Relaxed structures from a DFT study of these cases:
- pseudomorphic Cu on fcc Co(110)
- Cu (Fm-3m)

They can include metastable forms and reference structures, such as a clean host or a free molecule. Learned potentials proposed many of the starting structures, and made any amorphous part.

A clean slab (Co11, net moment 20.5 μB), relaxed in r2SCAN+rVV10 with the first 3 atoms held:
11
Lattice="2.4772 0 0 0 3.5033 0 0 0 34.4" pbc="T T F"
Co 0 0 2
Co 1.239 1.752 3.239
Co 0 0 4.477
Co 1.239 1.752 5.711
Co 0 0 6.954
Co 1.239 1.752 8.194
Co 0 0 9.427
Co 1.239 1.752 10.678
Co 0 0 11.902
Co 1.239 1.752 13.178
Co 0 0 14.238

Whole layers (Co11Cu, net moment 20.2 μB), relaxed in r2SCAN+rVV10 with the first 3 atoms held:
12
Lattice="2.4772 0 0 0 3.5033 0 0 0 34.4" pbc="T T F"
Co 0 0 2
Co 1.239 1.752 3.239
Co 0 0 4.477
Co 1.239 1.752 5.711
Co 0 0 6.949
Co 1.239 1.752 8.189
Co 0 0 9.421
Co 1.239 1.752 10.667
Co 0 0 11.896
Co 1.239 1.752 13.138
Co 0 0 14.345
Cu 1.239 1.752 15.606

A clean slab (Co11, net moment 18.2 μB), relaxed in PBEsol with the first 3 atoms held:
11
Lattice="2.4512 0 0 0 3.4666 0 0 0 34.0395" pbc="T T F"
Co 0 0 1.979
Co 1.226 1.733 3.205
Co 0 0 4.43
Co 1.226 1.733 5.655
Co 0 0 6.889
Co 1.226 1.733 8.114
Co 0 0 9.329
Co 1.226 1.733 10.57
Co 0 0 11.789
Co 1.226 1.733 13.061
Co 0 0 14.123

Whole layers (Co11Cu, net moment 18 μB), relaxed in PBEsol with the first 3 atoms held:
12
Lattice="2.4512 0 0 0 3.4666 0 0 0 34.0395" pbc="T T F"
Co 0 0 1.979
Co 1.226 1.733 3.205
Co 0 0 4.43
Co 1.226 1.733 5.658
Co 0 0 6.887
Co 1.226 1.733 8.114
Co 0 0 9.336
Co 1.226 1.733 10.577
Co 0 0 11.789
Co 1.226 1.733 13.017
Co 0 0 14.21
Cu 1.226 1.733 15.482

A clean slab (Co11, net moment 18.4 μB), relaxed in rev-vdW-DF2 with the first 3 atoms held:
11
Lattice="2.473 0 0 0 3.4973 0 0 0 34.3412" pbc="T T F"
Co 0 0 1.997
Co 1.236 1.749 3.233
Co 0 0 4.47
Co 1.236 1.749 5.707
Co 0 0 6.951
Co 1.236 1.749 8.188
Co 0 0 9.415
Co 1.236 1.749 10.668
Co 0 0 11.898
Co 1.236 1.749 13.182
Co 0 0 14.256

Whole layers (Co11Cu, net moment 18.1 μB), relaxed in rev-vdW-DF2 with the first 3 atoms held:
12
Lattice="2.473 0 0 0 3.4973 0 0 0 34.3412" pbc="T T F"
Co 0 0 1.997
Co 1.236 1.749 3.233
Co 0 0 4.47
Co 1.236 1.749 5.708
Co 0 0 6.947
Co 1.236 1.749 8.185
Co 0 0 9.417
Co 1.236 1.749 10.67
Co 0 0 11.891
Co 1.236 1.749 13.134
Co 0 0 14.332
Cu 1.236 1.749 15.638

A clean slab (Co11, net moment 19.1 μB), relaxed in RPBE with the first 3 atoms held:
11
Lattice="2.5149 0 0 0 3.5566 0 0 0 34.9232" pbc="T T F"
Co 0 0 2.03
Co 1.257 1.778 3.288
Co 0 0 4.545
Co 1.257 1.778 5.801
Co 0 0 7.069
Co 1.257 1.778 8.326
Co 0 0 9.575
Co 1.257 1.778 10.849
Co 0 0 12.101
Co 1.257 1.778 13.405
Co 0 0 14.486

Whole layers (Co11Cu, net moment 18.9 μB), relaxed in RPBE with the first 3 atoms held:
12
Lattice="2.5149 0 0 0 3.5566 0 0 0 34.9232" pbc="T T F"
Co 0 0 2.03
Co 1.257 1.778 3.288
Co 0 0 4.545
Co 1.257 1.778 5.802
Co 0 0 7.062
Co 1.257 1.778 8.322
Co 0 0 9.571
Co 1.257 1.778 10.844
Co 0 0 12.085
Co 1.257 1.778 13.351
Co 0 0 14.561
Cu 1.257 1.778 15.889

Whole layers (Co11Cu2, net moment 17.9 μB), relaxed in PBEsol with the first 3 atoms held:
13
Lattice="2.4512 0 0 0 3.4666 0 0 0 34.0395" pbc="T T F"
Co 0 0 1.979
Co 1.226 1.733 3.205
Co 0 0 4.43
Co 1.226 1.733 5.657
Co 0 0 6.889
Co 1.226 1.733 8.112
Co 0 0 9.333
Co 1.226 1.733 10.574
Co 0 0 11.793
Co 1.226 1.734 13.013
Co 0 0 14.184
Cu 1.226 1.734 15.528
Cu 0 0 16.715

Whole layers (Co11Cu2, net moment 18.1 μB), relaxed in rev-vdW-DF2 with the first 3 atoms held:
13
Lattice="2.473 0 0 0 3.4973 0 0 0 34.3412" pbc="T T F"
Co 0 0 1.997
Co 1.236 1.749 3.233
Co 0 0 4.47
Co 1.236 1.749 5.708
Co 0 0 6.951
Co 1.236 1.749 8.185
Co 0 0 9.417
Co 1.236 1.749 10.67
Co 0 0 11.898
Co 1.236 1.749 13.133
Co 0 0 14.309
Cu 1.236 1.749 15.677
Cu 0 0 16.894

Whole layers (Co11Cu2, net moment 18.9 μB), relaxed in RPBE with the first 3 atoms held:
13
Lattice="2.5149 0 0 0 3.5566 0 0 0 34.9232" pbc="T T F"
Co 0 0 2.03
Co 1.257 1.778 3.288
Co 0 0 4.545
Co 1.257 1.778 5.803
Co 0 0 7.069
Co 1.257 1.778 8.323
Co 0 0 9.576
Co 1.257 1.778 10.851
Co 0 0 12.1
Co 1.257 1.778 13.354
Co 0 0 14.55
Cu 1.258 1.778 15.943
Cu 0 0 17.176

Whole layers (Co11Cu2, net moment 20.3 μB), relaxed in r2SCAN+rVV10 with the first 3 atoms held:
13
Lattice="2.4772 0 0 0 3.5033 0 0 0 34.4" pbc="T T F"
Co 0 0 2
Co 1.239 1.752 3.239
Co 0 0 4.477
Co 1.239 1.752 5.712
Co 0 0 6.954
Co 1.239 1.752 8.191
Co 0 0 9.428
Co 1.239 1.752 10.676
Co 0 0 11.904
Co 1.239 1.752 13.136
Co 0 0 14.354
Cu 1.239 1.752 15.681
Cu 0 0 16.841

Whole layers (Co11Cu2, net moment 20.4 μB), relaxed in r2SCAN+rVV10 with the first 3 atoms held:
13
Lattice="2.4772 0 0 0 3.5033 0 0 0 34.4" pbc="T T F"
Co 0 0 2
Co 1.239 1.752 3.239
Co 0 0 4.477
Co 1.239 1.752 5.711
Co 0 0 6.953
Co 1.239 1.752 8.19
Co 0 0 9.426
Co 1.239 1.752 10.672
Co 0 0 11.907
Co 1.239 1.752 13.125
Co 0 0 14.37
Cu 1.239 1.752 15.59
Cu 1.239 0 17.07

Whole layers (Co11Cu2, net moment 20.4 μB), relaxed in r2SCAN+rVV10 with the first 3 atoms held:
13
Lattice="2.4772 0 0 0 3.5033 0 0 0 34.4" pbc="T T F"
Co 0 0 2
Co 1.239 1.752 3.239
Co 0 0 4.477
Co 1.239 1.752 5.711
Co 0 0 6.949
Co 1.239 1.752 8.191
Co 0 0 9.424
Co 1.239 1.752 10.674
Co 0 0 11.886
Co 1.239 1.752 13.163
Co 0 0 14.31
Cu 0 1.752 15.845
Cu 1.239 0 16.864

Whole layers (Co11Cu2, net moment 20.5 μB), relaxed in r2SCAN+rVV10 with the first 3 atoms held:
13
Lattice="2.4772 0 0 0 3.5033 0 0 0 34.4" pbc="T T F"
Co 0 0 2
Co 1.239 1.752 3.239
Co 0 0 4.477
Co 1.239 1.752 5.711
Co 0 0 6.948
Co 1.239 1.752 8.191
Co 0 0 9.42
Co 1.239 1.752 10.674
Co 0 0 11.88
Co 1.239 1.752 13.172
Co 0 0 14.292
Cu 0 1.752 15.814
Cu 0 0 17.307

Whole layers (Co11Cu3, net moment 17.9 μB), relaxed in PBEsol with the first 3 atoms held:
14
Lattice="2.4512 0 0 0 3.4666 0 0 0 34.0395" pbc="T T F"
Co 0 0 1.979
Co 1.226 1.733 3.205
Co 0 0 4.43
Co 1.226 1.733 5.657
Co 0 0 6.886
Co 1.226 1.733 8.115
Co 0 0 9.334
Co 1.226 1.733 10.572
Co 0 0 11.785
Co 1.226 1.733 13.021
Co 0 0 14.191
Cu 1.226 1.733 15.507
Cu 0 0 16.819
Cu 1.226 1.733 18.024

Whole layers (Co11Cu3, net moment 18 μB), relaxed in rev-vdW-DF2 with the first 3 atoms held:
14
Lattice="2.473 0 0 0 3.4973 0 0 0 34.3412" pbc="T T F"
Co 0 0 1.997
Co 1.236 1.749 3.233
Co 0 0 4.47
Co 1.236 1.749 5.708
Co 0 0 6.948
Co 1.237 1.749 8.188
Co 0 0 9.417
Co 1.237 1.748 10.668
Co 0 0 11.89
Co 1.237 1.748 13.138
Co 0 0 14.316
Cu 1.237 1.748 15.653
Cu 0 0 16.984
Cu 1.237 1.749 18.222

Whole layers (Co11Cu3, net moment 18.7 μB), relaxed in RPBE with the first 3 atoms held:
14
Lattice="2.5149 0 0 0 3.5566 0 0 0 34.9232" pbc="T T F"
Co 0 0 2.03
Co 1.257 1.778 3.288
Co 0 0 4.545
Co 1.257 1.778 5.801
Co 0 0 7.061
Co 1.257 1.778 8.32
Co 0 0 9.569
Co 1.257 1.778 10.839
Co 0 0 12.082
Co 1.257 1.778 13.35
Co 0 0 14.544
Cu 1.257 1.778 15.909
Cu 0 0 17.262
Cu 1.257 1.778 18.515

Whole layers (Co11Cu3, net moment 20.1 μB), relaxed in r2SCAN+rVV10 with the first 3 atoms held:
14
Lattice="2.4772 0 0 0 3.5033 0 0 0 34.4" pbc="T T F"
Co 0 0 2
Co 1.239 1.752 3.239
Co 0 0 4.477
Co 1.239 1.752 5.71
Co 0 0 6.949
Co 1.239 1.752 8.189
Co 0 0 9.422
Co 1.239 1.752 10.67
Co 0 0 11.894
Co 1.239 1.752 13.141
Co 0 0 14.329
Cu 1.239 1.752 15.642
Cu 0 0 16.935
Cu 1.239 1.752 18.123

Whole layers (Co11Cu3, net moment 20.2 μB), relaxed in r2SCAN+rVV10 with the first 3 atoms held:
14
Lattice="2.4772 0 0 0 3.5033 0 0 0 34.4" pbc="T T F"
Co 0 0 2
Co 1.239 1.752 3.239
Co 0 0 4.477
Co 1.239 1.752 5.711
Co 0 0 6.95
Co 1.239 1.752 8.189
Co 0 0 9.424
Co 1.239 1.752 10.672
Co 0 0 11.895
Co 1.239 1.752 13.143
Co 0 0 14.331
Cu 1.239 1.752 15.671
Cu 0 0 16.845
Cu 0 1.752 18.348

Whole layers (Co11Cu3, net moment 20.2 μB), relaxed in r2SCAN+rVV10 with the first 3 atoms held:
14
Lattice="2.4772 0 0 0 3.5033 0 0 0 34.4" pbc="T T F"
Co 0 0 2
Co 1.239 1.752 3.239
Co 0 0 4.477
Co 1.239 1.752 5.711
Co 0 0 6.952
Co 1.239 1.752 8.191
Co 0 0 9.425
Co 1.239 1.752 10.67
Co 0 0 11.904
Co 1.239 1.752 13.142
Co 0 0 14.343
Cu 1.239 1.752 15.608
Cu 1.239 0 17.138
Cu 0 1.752 18.181

Whole layers (Co11Cu3, net moment 20.3 μB), relaxed in r2SCAN+rVV10 with the first 3 atoms held:
14
Lattice="2.4772 0 0 0 3.5033 0 0 0 34.4" pbc="T T F"
Co 0 0 2
Co 1.239 1.752 3.239
Co 0 0 4.477
Co 1.239 1.752 5.712
Co 0 0 6.955
Co 1.239 1.752 8.191
Co 0 0 9.43
Co 1.239 1.752 10.672
Co 0 0 11.911
Co 1.239 1.752 13.136
Co 0 0 14.367
Cu 1.239 1.752 15.599
Cu 1.239 0 17.114
Cu 1.239 1.752 18.622

Whole layers (Co11Cu3, net moment 20.3 μB), relaxed in r2SCAN+rVV10 with the first 3 atoms held:
14
Lattice="2.4772 0 0 0 3.5033 0 0 0 34.4" pbc="T T F"
Co 0 0 2
Co 1.239 1.752 3.239
Co 0 0 4.477
Co 1.239 1.752 5.71
Co 0 0 6.949
Co 1.239 1.752 8.191
Co 0 0 9.422
Co 1.239 1.752 10.673
Co 0 0 11.884
Co 1.239 1.752 13.181
Co 0 0 14.285
Cu 0 1.752 15.813
Cu 1.239 0 17.051
Cu 0 1.752 18.27

Whole layers (Co11Cu3, net moment 20.3 μB), relaxed in r2SCAN+rVV10 with the first 3 atoms held:
14
Lattice="2.4772 0 0 0 3.5033 0 0 0 34.4" pbc="T T F"
Co 0 0 2
Co 1.239 1.752 3.239
Co 0 0 4.477
Co 1.239 1.752 5.711
Co 0 0 6.95
Co 1.239 1.752 8.192
Co 0 0 9.423
Co 1.239 1.751 10.673
Co 0 0 11.885
Co 1.239 1.751 13.178
Co 0 0 14.288
Cu 0 1.751 15.827
Cu 1.239 3.503 16.85
Cu 1.239 1.751 18.36

Whole layers (Co11Cu3, net moment 20.4 μB), relaxed in r2SCAN+rVV10 with the first 3 atoms held:
14
Lattice="2.4772 0 0 0 3.5033 0 0 0 34.4" pbc="T T F"
Co 0 0 2
Co 1.239 1.752 3.239
Co 0 0 4.477
Co 1.239 1.752 5.71
Co 0 0 6.95
Co 1.239 1.752 8.192
Co 0 0 9.424
Co 1.239 1.752 10.675
Co 0 0 11.883
Co 1.239 1.752 13.193
Co 0 0 14.276
Cu 0 1.752 15.817
Cu 0 0 17.369
Cu 1.239 1.752 18.39

Whole layers (Co11Cu3, net moment 20.4 μB), relaxed in r2SCAN+rVV10 with the first 3 atoms held:
14
Lattice="2.4772 0 0 0 3.5033 0 0 0 34.4" pbc="T T F"
Co 0 0 2
Co 1.239 1.752 3.239
Co 0 0 4.477
Co 1.239 1.752 5.711
Co 0 0 6.952
Co 1.239 1.752 8.193
Co 0 0 9.428
Co 1.239 1.752 10.677
Co 0 0.001 11.888
Co 1.239 1.752 13.184
Co 0 0.001 14.294
Cu 0 1.752 15.816
Cu 0 0 17.353
Cu 0 1.752 18.858

Whole layers (Co11Cu, net moment 20.6 μB), relaxed in r2SCAN+rVV10 with the first 3 atoms held:
12
Lattice="2.4772 0 0 0 3.5033 0 0 0 34.4" pbc="T T F"
Co 0 0 2
Co 1.239 1.752 3.239
Co 0 0 4.477
Co 1.239 1.752 5.708
Co 0.002 0 6.948
Co 1.24 1.752 8.19
Co 0.003 0 9.437
Co 1.243 1.752 10.658
Co 0.009 0 11.897
Co 1.258 1.752 13.119
Cu 2.475 0 14.424
Co 1.17 1.752 15.578

Whole layers (Co11Cu, net moment 18.2 μB), relaxed in PBEsol with the first 3 atoms held:
12
Lattice="2.4512 0 0 0 3.4666 0 0 0 34.0395" pbc="T T F"
Co 0 0 1.979
Co 1.226 1.733 3.205
Co 0 0 4.43
Co 1.226 1.733 5.653
Co 0.001 0 6.884
Co 1.226 1.733 8.114
Co 0.001 0 9.345
Co 1.227 1.733 10.549
Co 0.001 0 11.78
Co 1.226 1.733 13.001
Cu 0.001 0 14.293
Co 1.226 1.733 15.401

Whole layers (Co11Cu, net moment 18.3 μB), relaxed in rev-vdW-DF2 with the first 3 atoms held:
12
Lattice="2.473 0 0 0 3.4973 0 0 0 34.3412" pbc="T T F"
Co 0 0 1.997
Co 1.236 1.749 3.233
Co 0 0 4.47
Co 1.237 1.749 5.704
Co 0.001 0 6.945
Co 1.237 1.749 8.186
Co 0.001 0 9.429
Co 1.238 1.749 10.644
Co 0.001 0 11.885
Co 1.239 1.749 13.116
Cu 0.003 0 14.426
Co 1.239 1.749 15.55

Whole layers (Co11Cu, net moment 19.1 μB), relaxed in RPBE with the first 3 atoms held:
12
Lattice="2.5149 0 0 0 3.5566 0 0 0 34.9232" pbc="T T F"
Co 0 0 2.03
Co 1.257 1.778 3.288
Co 0 0 4.545
Co 1.258 1.778 5.797
Co 0 0 7.058
Co 1.258 1.778 8.319
Co 0.001 0 9.581
Co 1.259 1.778 10.819
Co 0.001 0 12.076
Co 1.259 1.778 13.321
Cu 0.002 0 14.661
Co 1.26 1.778 15.788
